Relaxed structures: Ag2ZnPbTe4

In Ag2ZnPbTe4 at 3 GPa, every Te atom was replaced by S or Se. Each began in the structure of Ag2ZnPbTe4, and the atoms and the lattice relaxed at 3 GPa within its symmetry.

Ag2ZnPbTe4 (I-42m), at 3 GPa, relaxed in optPBE-vdW (VASP):
{"group": "I-42m", "cell": {"a": 6.354, "c": 12.738}, "sites": [["Ag", "4d", 0, 0.5, 0.25], ["Pb", "2b", 0, 0, 0.5], ["Te", "8i", 0.2292, 0.2292, 0.1291], ["Zn", "2a", 0, 0, 0]]}

Ag2ZnPbTe4 (I-42m), at 3 GPa, relaxed in optB88-vdW (CP2K):
{"group": "I-42m", "cell": {"a": 6.33, "c": 12.979}, "sites": [["Ag", "4d", 0, 0.5, 0.25], ["Pb", "2b", 0, 0, 0.5], ["Te", "8i", 0.2294, 0.2294, 0.1276], ["Zn", "2a", 0, 0, 0]]}

Ag2ZnPbS4 (I-42m), at 3 GPa, relaxed in r2SCAN (our DFT code):
{"group": "I-42m", "cell": {"a": 5.487, "c": 12.012}, "sites": [["Ag", "4d", 0, 0.5, 0.25], ["Pb", "2b", 0, 0, 0.5], ["S", "8i", 0.2331, 0.2331, 0.1199], ["Zn", "2a", 0, 0, 0]]}

Ag2ZnPbS4 (I-42m), at 3 GPa, relaxed in PBEsol (our DFT code):
{"group": "I-42m", "cell": {"a": 5.497, "c": 11.656}, "sites": [["Ag", "4d", 0, 0.5, 0.25], ["Pb", "2b", 0, 0, 0.5], ["S", "8i", 0.2303, 0.2303, 0.1234], ["Zn", "2a", 0, 0, 0]]}

Ag2ZnPbS4 (I-42m), at 3 GPa, relaxed in optPBE-vdW (VASP):
{"group": "I-42m", "cell": {"a": 5.583, "c": 12.041}, "sites": [["Ag", "4d", 0, 0.5, 0.25], ["Pb", "2b", 0, 0, 0.5], ["S", "8i", 0.2311, 0.2311, 0.1218], ["Zn", "2a", 0, 0, 0]]}

Ag2ZnPbS4 (I-42m), at 3 GPa, relaxed in HSE06 (our DFT code):
{"group": "I-42m", "cell": {"a": 5.494, "c": 12.067}, "sites": [["Ag", "4d", 0, 0.5, 0.25], ["Pb", "2b", 0, 0, 0.5], ["S", "8i", 0.2372, 0.2372, 0.1183], ["Zn", "2a", 0, 0, 0]]}

Ag2ZnPbSe4 (I-42m), at 3 GPa, relaxed in r2SCAN (our DFT code):
{"group": "I-42m", "cell": {"a": 5.771, "c": 12.362}, "sites": [["Ag", "4d", 0, 0.5, 0.25], ["Pb", "2b", 0, 0, 0.5], ["Se", "8i", 0.2315, 0.2315, 0.1229], ["Zn", "2a", 0, 0, 0]]}

Ag2ZnPbSe4 (I-42m), at 3 GPa, relaxed in PBEsol (our DFT code):
{"group": "I-42m", "cell": {"a": 5.779, "c": 12.025}, "sites": [["Ag", "4d", 0, 0.5, 0.25], ["Pb", "2b", 0, 0, 0.5], ["Se", "8i", 0.2294, 0.2294, 0.1259], ["Zn", "2a", 0, 0, 0]]}

Ag2ZnPbSe4 (I-42m), at 3 GPa, relaxed in optPBE-vdW (VASP):
{"group": "I-42m", "cell": {"a": 5.879, "c": 12.415}, "sites": [["Ag", "4d", 0, 0.5, 0.25], ["Pb", "2b", 0, 0, 0.5], ["Se", "8i", 0.2298, 0.2298, 0.1247], ["Zn", "2a", 0, 0, 0]]}

Ag2ZnPbSe4 (I-42m), at 3 GPa, relaxed in HSE06 (our DFT code):
{"group": "I-42m", "cell": {"a": 5.766, "c": 12.455}, "sites": [["Ag", "4d", 0, 0.5, 0.25], ["Pb", "2b", 0, 0, 0.5], ["Se", "8i", 0.2361, 0.2361, 0.1211], ["Zn", "2a", 0, 0, 0]]}

Ag2ZnPbSe4 (I-42m), at 3 GPa, relaxed in optB88-vdW (CP2K):
{"group": "I-42m", "cell": {"a": 5.845, "c": 12.557}, "sites": [["Ag", "4d", 0, 0.5, 0.25], ["Pb", "2b", 0, 0, 0.5], ["Se", "8i", 0.2302, 0.2302, 0.1237], ["Zn", "2a", 0, 0, 0]]}
